Relaxed surfaces of Tb6IrSe5 (C2/m)

Miller indices refer to the conventional cell with roughly a = 7.2 Å, b = 12.4 Å, c = 7.1 Å, beta = 109.6°. A slab's termination, or an adsorbate's site, needn't be the most stable one. Unless it was free, the lattice is the bulk crystal's, which may come from another functional.

A (10-1) slab (4 Ir, 20 Se and 24 Tb atoms), relaxed in r2SCAN:
48
Lattice="8.2164 0 0 0 12.3792 0 0 0 24.4761" pbc="T T F"
Se 2.109 2.032 7.727
Se 2.109 10.348 7.727
Se 6.144 2.145 7.753
Se 6.144 10.234 7.753
Ir 2.077 6.19 7.925
Se 6.19 6.19 7.878
Tb 0.169 4.257 7.962
Tb 3.983 4.259 7.975
Tb 0.169 8.123 7.962
Tb 3.983 8.12 7.975
Tb 4.167 0 8.084
Tb 8.209 0 8.169
Tb 2.075 6.19 10.648
Tb 6.288 1.952 10.745
Tb 6.288 10.428 10.745
Se 4.105 0 10.85
Ir 8.21 0 10.803
Tb 1.925 1.929 10.76
Se 4.109 4.017 10.792
Se 0.005 4.139 10.785
Se 0.005 8.24 10.785
Se 4.109 8.362 10.792
Tb 1.925 10.45 10.76
Tb 6.144 6.19 10.939
Tb 0.005 0 13.537
Se 2.044 6.19 13.626
Se 6.144 2.05 13.691
Se 2.04 2.173 13.685
Tb 8.078 4.238 13.731
Tb 4.224 4.26 13.716
Ir 6.156 6.19 13.673
Tb 4.224 8.119 13.716
Tb 8.078 8.141 13.731
Se 2.04 10.206 13.685
Se 6.144 10.329 13.691
Tb 4.074 0 13.828
Tb 6.157 6.19 16.307
Tb 1.983 6.19 16.392
Tb 2.167 1.931 16.501
Tb 5.98 1.933 16.514
Tb 2.167 10.449 16.501
Tb 5.98 10.446 16.514
Ir 4.072 0 16.551
Se 8.176 0 16.598
Se 0.005 4.045 16.723
Se 4.04 4.158 16.749
Se 4.04 8.221 16.749
Se 0.005 8.334 16.723

A (131) slab (4 Ir, 20 Se and 24 Tb atoms), relaxed in r2SCAN:
48
Lattice="9.2006 0 0 3.6719 11.0875 0 0 0 24.5" pbc="T T F"
Se 0.07 0.027 7.721
Se 1.953 5.532 7.773
Se 5.601 7.426 7.753
Se 9.2 9.276 7.765
Se 3.65 1.854 7.904
Ir 7.398 3.721 7.92
Tb 6.529 1.107 7.988
Tb 9.936 2.874 7.959
Tb 4.852 4.554 7.96
Tb 8.288 6.32 7.991
Tb 6.474 10.179 8.099
Tb 2.8 8.339 8.204
Tb 7.407 3.716 10.639
Se 6.49 0.952 10.806
Se 0.956 2.798 10.787
Se 4.647 4.637 10.788
Tb 1.938 5.728 10.767
Tb 5.383 7.482 10.78
Ir 2.794 8.334 10.826
Tb 9.402 9.205 10.76
Se 6.571 10.155 10.826
Tb 3.695 10.948 10.766
Tb 3.708 1.867 10.947
Se 8.244 6.506 10.852
Se 7.464 3.681 13.648
Tb 2.8 8.32 13.553
Se 9.138 0.032 13.674
Tb 6.307 0.982 13.74
Ir 3.715 1.852 13.674
Tb 1.125 2.705 13.72
Tb 4.57 4.458 13.733
Se 1.861 5.55 13.712
Se 5.552 7.389 13.713
Se 9.218 9.235 13.694
Tb 6.485 10.326 13.734
Tb 8.302 6.471 13.861
Tb 3.708 1.847 16.296
Tb 0.034 0.008 16.401
Tb 7.421 3.867 16.509
Tb 10.857 5.633 16.54
Tb 5.773 7.313 16.541
Tb 9.18 9.08 16.512
Ir 8.31 6.466 16.58
Se 2.858 8.333 16.596
Se 6.509 0.911 16.735
Se 10.108 2.761 16.747
Se 4.555 4.654 16.727
Se 6.438 10.159 16.779

A (010) slab (2 Ir, 10 Se and 12 Tb atoms), relaxed in r2SCAN:
24
Lattice="7.1252 0 0 2.4177 6.7342 0 0 0 25.9206" pbc="T T F"
Se 3.563 0 7.719
Se 1.209 3.367 7.729
Tb 6.023 1.577 8.049
Tb 3.52 5.157 8.049
Ir 0 0 9.848
Tb 2.226 1.562 9.755
Tb 7.316 5.172 9.755
Se 4.771 3.367 9.865
Tb 6.017 1.558 11.838
Tb 3.526 5.177 11.838
Se 1.209 3.367 11.874
Se 3.563 0 12.011
Se 4.771 3.367 13.91
Se 0 0 14.047
Tb 2.317 1.81 14.083
Tb 7.226 4.925 14.083
Se 3.563 0 16.055
Ir 1.209 3.367 16.073
Tb 6.108 1.805 16.166
Tb 3.435 4.929 16.166
Tb 2.311 1.79 17.872
Tb 7.232 4.944 17.872
Se 0 0 18.191
Se 4.771 3.367 18.201

A (11-1) slab (2 Ir, 10 Se and 12 Tb atoms), relaxed in r2SCAN:
24
Lattice="7.1491 0 0 2.3757 7.8655 0 0 0 25.6391" pbc="T T F"
Tb 7.314 4.168 7.882
Se 2.41 5.696 8.349
Se 1.418 1.736 8.422
Tb 3.678 3.31 9.433
Tb 4.74 6.984 9.414
Ir 5.964 4.619 10.104
Se 4.667 0.712 10.282
Tb 7.059 2.238 10.908
Tb 8.149 5.999 10.919
Se 3.459 7.506 11.923
Se 2.347 3.562 11.972
Tb 4.841 4.958 12.623
Tb 3.467 1.061 13.016
Se 5.961 2.458 13.667
Se 7.225 6.378 13.716
Tb 0.159 0.02 14.72
Tb 1.249 3.782 14.731
Se 3.641 5.307 15.357
Ir 2.344 1.4 15.535
Tb 4.63 2.709 16.206
Tb 5.944 6.901 16.225
Se 6.89 4.283 17.217
Se 5.898 0.323 17.29
Tb 0.994 1.852 17.757
